Relaxed structures: In0.6875Al0.0625Ga0.25P0.625Sb0.375/In0.625Al0.125Ga0.25As on InAs0.6875P0.3125(001)

Each layer is strained to the substrate's lattice, and an alloy is one quasirandom cell.

Bulk In0.6875Al0.0625Ga0.25P0.625Sb0.375, strained in its (001) plane (1 Al, 4 Ga, 11 In, 10 P and 6 Sb atoms), relaxed in r2SCAN+rVV10:
32
Lattice="8.5178 0 0 0 8.5178 0 0 0 11.8846" pbc="T T T"
Ga 4.246 4.309 0.455
In 4.147 8.49 0.642
In 8.454 4.318 0.696
In 0.158 8.44 0.911
Sb 2.244 4.257 2.155
Sb 6.209 4.371 2.258
P 2.23 8.512 2.335
Sb 6.333 8.428 2.395
In 2.18 2.041 3.849
In 2.18 6.466 3.816
In 6.349 2.183 3.981
Al 6.341 6.354 3.999
P 8.465 6.407 5.175
P 0.048 2.096 5.324
P 4.309 6.312 5.274
P 4.213 2.209 5.411
Ga 4.153 4.31 6.599
In 0.147 4.305 6.652
In 4.258 8.471 6.693
In 8.51 8.453 6.778
Sb 6.282 4.334 8.122
P 2.292 4.384 8.07
P 2.189 8.409 8.171
P 6.318 8.408 8.186
In 2.286 2.168 9.459
Ga 2.307 6.373 9.461
In 6.222 1.986 9.625
Ga 6.205 6.51 9.605
Sb 0.037 6.446 10.864
P 4.213 6.357 10.971
Sb 0.038 2.059 11.066
P 4.208 2.191 11.154

Bulk In0.625Al0.125Ga0.25As, strained in its (001) plane (2 Al, 16 As, 4 Ga and 10 In atoms), relaxed in r2SCAN+rVV10:
32
Lattice="8.5178 0 0 0 8.5178 0 0 0 11.6374" pbc="T T T"
Al 4.288 0.003 0.795
In 8.475 0.001 0.78
Ga 4.287 4.258 0.784
Ga 8.482 4.257 0.767
As 2.123 4.259 2.021
As 2.231 0 2.122
As 6.385 4.262 2.184
As 6.273 0 2.287
In 2.162 2.165 3.586
Ga 6.354 2.164 3.588
In 2.164 6.353 3.588
Al 6.356 6.36 3.59
As 8.419 6.39 4.947
As 8.419 2.128 4.951
As 4.356 2.233 5.062
As 4.36 6.281 5.059
Ga 4.301 4.259 6.486
In 8.489 4.26 6.484
In 4.294 8.515 6.498
In 8.483 8.517 6.493
As 2.243 4.257 7.878
As 6.284 4.259 7.938
As 2.129 -0.001 7.999
As 6.39 8.517 8.06
In 2.172 2.169 9.5
In 6.35 2.17 9.516
In 2.173 6.347 9.5
In 6.35 6.347 9.517
As 8.512 2.238 10.994
As 8.512 6.278 10.995
As 4.269 2.128 11.112
As 4.27 6.391 11.114

A superlattice of the two layers (6 Al, 24 As, 12 Ga, 30 In, 15 P and 9 Sb atoms), relaxed in r2SCAN:
96
Lattice="8.5178 0 0 0 8.5178 0 0 0 35.292" pbc="T T T"
In 8.438 4.271 0.562
Ga 4.33 4.265 0.651
In 4.212 8.514 0.743
In 0.036 8.514 0.756
Sb 2.186 4.227 2.138
P 2.13 0.016 2.235
Sb 6.329 4.346 2.35
Sb 6.373 8.445 2.484
In 2.137 2.016 3.844
In 2.134 6.486 3.762
In 6.382 2.18 4.079
Al 6.372 6.352 4.053
P 8.481 6.411 5.231
P 4.28 6.316 5.25
P 0.07 2.087 5.406
P 4.186 2.199 5.413
Ga 4.135 4.311 6.601
In 0.158 4.309 6.708
In 4.245 8.462 6.714
In 0.001 8.445 6.842
Sb 6.265 4.336 8.148
P 2.303 4.381 8.115
P 2.195 8.408 8.224
P 6.308 8.408 8.226
In 2.285 2.168 9.515
Ga 2.313 6.37 9.504
In 6.221 1.989 9.676
Ga 6.202 6.51 9.651
Sb 0.044 6.429 10.911
P 4.205 6.365 11.019
Sb 0.04 2.074 11.136
P 4.205 2.181 11.214
Ga 4.238 4.316 12.369
In 4.131 8.481 12.612
In 8.462 4.33 12.677
In 0.199 8.428 12.84
Sb 2.275 4.278 14.118
Sb 6.172 4.393 14.178
Sb 6.363 8.399 14.302
P 2.224 8.499 14.347
In 2.202 2.074 15.827
In 6.329 2.174 15.837
In 2.209 6.44 15.856
Al 6.326 6.356 15.945
P 8.421 6.287 17.146
P 8.512 2.228 17.195
P 4.368 6.402 17.333
P 4.277 2.115 17.372
Ga 8.481 4.265 18.482
In 8.441 8.51 18.539
Ga 4.295 4.261 18.563
Al 4.314 8.515 18.58
As 2.113 4.28 19.763
As 6.403 4.258 19.948
As 2.22 8.502 19.855
As 6.276 0.002 20.086
In 2.155 2.164 21.314
Ga 6.363 2.17 21.371
In 2.157 6.358 21.354
Al 6.364 6.353 21.366
As 8.433 2.13 22.727
As 8.421 6.389 22.732
As 4.343 2.234 22.821
As 4.358 6.282 22.827
In 4.29 0.001 24.274
In 8.487 0.002 24.277
Ga 4.295 4.258 24.257
In 8.495 4.259 24.269
As 2.245 4.259 25.667
As 6.281 4.258 25.716
As 2.131 0 25.793
As 6.387 0.001 25.843
In 2.172 2.174 27.296
In 6.348 2.173 27.306
In 2.174 6.344 27.297
In 6.348 6.346 27.307
As 8.509 2.243 28.794
As 8.509 6.275 28.796
As 4.27 2.135 28.911
As 4.271 6.386 28.915
Al 4.281 0.005 30.225
In 8.481 0.003 30.217
Ga 4.291 4.257 30.242
Ga 8.474 4.256 30.221
As 2.121 4.255 31.48
As 2.236 0.01 31.568
As 6.384 4.262 31.667
As 6.266 8.514 31.708
Ga 6.348 2.127 33.046
In 2.166 6.359 33.033
In 2.163 2.165 33.059
Al 6.349 6.392 33.053
As 8.409 2.084 34.418
As 8.423 6.445 34.395
As 4.364 2.214 34.548
As 4.352 6.306 34.531
